Relaxed structures: Pt(001) on Ca-ended CaZrO3(010) (orthorhombic perovskite structure)

The metal film is strained to fit the substrate, and the learned potential PET-MAD placed it. DFT then relaxed the substrate's upper half and the film's two nearest planes, with the rest of the film rigid.

The interface (16 Ca, 48 O, 36 Pt and 16 Zr atoms), relaxed in r2SCAN+rVV10:
116
Lattice="5.5648 5.7553 0 -5.5648 5.7553 0 0 0 34.0906" pbc="T T F"
O 1.073 3.999 5.5
O -3.855 6.876 5.5
O 1.71 6.877 5.5
O 1.073 9.755 5.5
Zr 2.654 2.89 5.963
Zr -5.436 5.767 5.963
Zr 0.129 5.768 5.963
Zr 2.654 8.645 5.963
O -1.201 1.574 6.319
O -1.581 4.452 6.319
O 3.983 4.452 6.319
O -1.201 7.329 6.319
Ca -0.157 3.131 7.749
Ca -2.625 6.009 7.749
Ca 2.939 6.009 7.749
Ca -0.157 8.887 7.749
O 2.148 2.656 7.872
O -4.93 5.534 7.872
O 0.634 5.534 7.872
O 2.148 8.412 7.872
O -1.117 1.706 9.384
O -1.665 4.584 9.385
O 3.899 4.584 9.385
O -1.117 7.461 9.384
Zr -0.002 5.741 9.888
Zr -2.78 8.618 9.888
Zr 2.785 8.618 9.888
Zr -0.002 11.496 9.888
O 1.128 4.059 10.365
O -3.911 6.937 10.366
O 1.654 6.937 10.366
O 1.128 9.814 10.365
Ca 0.076 2.578 11.867
O -2.177 3.12 11.867
Ca -2.859 5.455 11.867
Ca 2.706 5.455 11.867
O -0.605 5.998 11.867
O 4.96 5.998 11.867
Ca 0.076 8.333 11.867
O -2.178 8.875 11.867
O 1.093 4.015 13.416
O -3.88 6.889 13.423
O 1.691 6.9 13.413
O 1.089 9.771 13.434
Zr 0 5.75 13.863
Zr 5.56 5.751 13.872
Zr -2.782 8.626 13.864
Zr 2.784 8.626 13.872
O -1.685 4.596 14.342
O 3.878 4.597 14.347
O -1.093 7.478 14.326
O -1.102 1.717 14.354
O 2.201 2.617 15.855
Ca -0.06 3.174 15.883
O -4.98 5.5 15.886
O 0.607 5.53 15.85
Ca -2.729 6.04 15.872
Ca 2.874 6.055 15.891
O 2.17 8.387 15.883
Ca -0.081 8.929 15.852
O -1.085 1.753 17.469
O -1.718 4.619 17.458
O 3.86 4.636 17.494
O -1.049 7.515 17.471
Zr 0.021 5.752 17.843
Zr -5.537 5.735 17.902
Zr -2.787 8.621 17.861
Zr 2.726 8.629 17.886
O 1.062 3.985 18.153
O -3.813 6.849 18.256
O 1.723 6.857 18.334
O 1.027 9.729 18.367
Ca -0.068 2.647 19.571
Ca -2.772 5.459 19.826
Ca 2.845 5.462 19.826
O -2.293 3.112 19.87
O -0.488 5.882 19.853
O 5.116 6.078 19.893
Ca -0.064 8.232 19.852
O -2.353 8.848 19.875
Pt 2.039 2.945 21.636
Pt -0.037 4.926 21.679
Pt -0.015 0.895 21.865
Pt -1.99 2.897 21.908
Pt 1.812 6.727 22.496
Pt -3.684 4.883 22.569
Pt 3.679 4.856 22.616
Pt -1.85 6.785 22.57
Pt 0.023 8.723 22.61
Pt 0.207 3.05 23.506
Pt 3.921 6.992 24.322
Pt -1.672 4.746 24.408
Pt -3.788 6.891 24.442
Pt 1.811 4.834 24.502
Pt 0.023 6.762 24.504
Pt -1.886 8.709 24.503
Pt 1.953 8.709 24.477
Pt 0.019 10.689 24.513
Pt 0.036 1.059 26.498
Pt -1.819 2.977 26.498
Pt 1.89 2.977 26.498
Pt -3.674 4.896 26.498
Pt 0.035 4.896 26.498
Pt 3.745 4.896 26.498
Pt -1.819 6.814 26.498
Pt 1.89 6.814 26.498
Pt 0.036 8.733 26.498
Pt 0.035 2.977 28.461
Pt -1.819 4.896 28.461
Pt 1.89 4.896 28.461
Pt -3.674 6.814 28.461
Pt 0.035 6.814 28.461
Pt 3.745 6.814 28.461
Pt -1.819 8.733 28.461
Pt 1.89 8.733 28.461
Pt 0.036 10.651 28.461

The substrate's slab alone (16 Ca, 48 O and 16 Zr atoms), relaxed in r2SCAN+rVV10:
80
Lattice="5.5648 5.7553 0 -5.5648 5.7553 0 0 0 34.0906" pbc="T T F"
O 1.073 3.999 5.5
O -3.855 6.876 5.5
O 1.71 6.877 5.5
O 1.073 9.755 5.5
Zr 2.654 2.89 5.963
Zr -5.436 5.767 5.963
Zr 0.129 5.768 5.963
Zr 2.654 8.645 5.963
O -1.201 1.574 6.319
O -1.581 4.452 6.319
O 3.983 4.452 6.319
O -1.201 7.329 6.319
Ca -0.157 3.131 7.749
Ca -2.625 6.009 7.749
Ca 2.939 6.009 7.749
Ca -0.157 8.887 7.749
O 2.148 2.656 7.872
O -4.93 5.534 7.872
O 0.634 5.534 7.872
O 2.148 8.412 7.872
O -1.117 1.706 9.384
O -1.665 4.584 9.385
O 3.899 4.584 9.385
O -1.117 7.461 9.384
Zr -0.002 5.741 9.888
Zr -2.78 8.618 9.888
Zr 2.785 8.618 9.888
Zr -0.002 11.496 9.888
O 1.128 4.059 10.365
O -3.911 6.937 10.366
O 1.654 6.937 10.366
O 1.128 9.814 10.365
Ca 0.076 2.578 11.867
O -2.177 3.12 11.867
Ca -2.859 5.455 11.867
Ca 2.706 5.455 11.867
O -0.605 5.998 11.867
O 4.96 5.998 11.867
Ca 0.076 8.333 11.867
O -2.178 8.875 11.867
O 1.095 4.026 13.403
O -3.878 6.904 13.403
O 1.687 6.904 13.403
O 1.095 9.781 13.403
Zr 2.779 2.88 13.874
Zr -5.561 5.757 13.873
Zr 0.003 5.757 13.873
Zr 2.779 8.635 13.874
O -1.097 1.727 14.332
O -1.686 4.605 14.332
O 3.879 4.605 14.332
O -1.097 7.482 14.332
O 2.183 2.634 15.861
Ca -0.068 3.182 15.856
O -4.966 5.512 15.861
O 0.599 5.512 15.861
Ca -2.714 6.059 15.856
Ca 2.85 6.059 15.856
O 2.183 8.389 15.861
Ca -0.068 8.937 15.856
O -1.039 1.801 17.47
O -1.744 4.679 17.47
O 3.821 4.679 17.47
O -1.04 7.557 17.47
Zr 2.763 2.861 17.902
Zr -5.546 5.738 17.902
Zr 0.019 5.738 17.902
Zr 2.763 8.616 17.902
O 1.04 3.982 18.322
O -3.823 6.86 18.322
O 1.742 6.86 18.322
O 1.04 9.738 18.322
Ca -0.135 2.521 19.669
Ca -2.648 5.398 19.669
Ca 2.917 5.399 19.669
Ca -0.135 8.276 19.669
O -2.242 3.173 19.832
O -0.542 6.051 19.832
O 5.023 6.051 19.832
O -2.242 8.928 19.832

The strained film alone (36 Pt atoms), relaxed in r2SCAN+rVV10:
36
Lattice="5.5648 5.7553 0 -5.5648 5.7553 0 0 0 34.0906" pbc="T T F"
Pt 0.191 1.382 21.889
Pt -1.664 3.301 21.889
Pt 2.046 3.301 21.889
Pt -3.519 5.219 21.889
Pt 0.191 5.219 21.889
Pt 3.901 5.219 21.889
Pt -1.664 7.137 21.889
Pt 2.046 7.138 21.889
Pt 0.191 9.056 21.889
Pt 0.19 3.3 23.925
Pt -1.665 5.219 23.925
Pt 2.045 5.219 23.925
Pt -3.52 7.137 23.925
Pt 0.19 7.137 23.925
Pt 3.9 7.137 23.925
Pt -1.665 9.055 23.925
Pt 2.045 9.056 23.925
Pt 0.19 10.974 23.925
Pt 0.188 1.382 25.981
Pt -1.667 3.3 25.981
Pt 2.043 3.3 25.981
Pt -3.522 5.219 25.981
Pt 0.188 5.219 25.981
Pt 3.898 5.218 25.981
Pt -1.667 7.137 25.981
Pt 2.043 7.137 25.981
Pt 0.188 9.055 25.981
Pt 0.188 3.3 27.944
Pt -1.667 5.219 27.944
Pt 2.043 5.219 27.944
Pt -3.522 7.137 27.944
Pt 0.188 7.137 27.944
Pt 3.898 7.137 27.944
Pt -1.667 9.056 27.944
Pt 2.043 9.056 27.944
Pt 0.188 10.974 27.944
